Relaxed surfaces of ScC3Ti3N (P4/nmm)

Miller indices refer to the conventional cell with roughly a = 3.1 Å, c = 17.6 Å. A slab's termination, or an adsorbate's site, needn't be the most stable one. Unless it was free, the lattice is the bulk crystal's, which may come from another functional.

A (001) slab (6 C, 2 N, 2 Sc and 6 Ti atoms), relaxed in r2SCAN:
16
Lattice="3.0859 0 0 0 3.0859 0 0 0 30.1804" pbc="T T F"
N 0.771 0.771 7.519
Sc 2.314 2.314 7.489
Ti 0.771 0.771 9.691
C 2.314 2.314 9.705
C 0.771 0.771 11.849
Ti 2.314 2.314 11.859
Ti 0.771 0.771 14.012
C 2.314 2.314 14.012
C 0.771 0.771 16.168
Ti 2.314 2.314 16.169
Ti 0.771 0.771 18.321
C 2.314 2.314 18.331
C 0.771 0.771 20.475
Ti 2.314 2.314 20.489
Sc 0.771 0.771 22.691
N 2.314 2.314 22.661
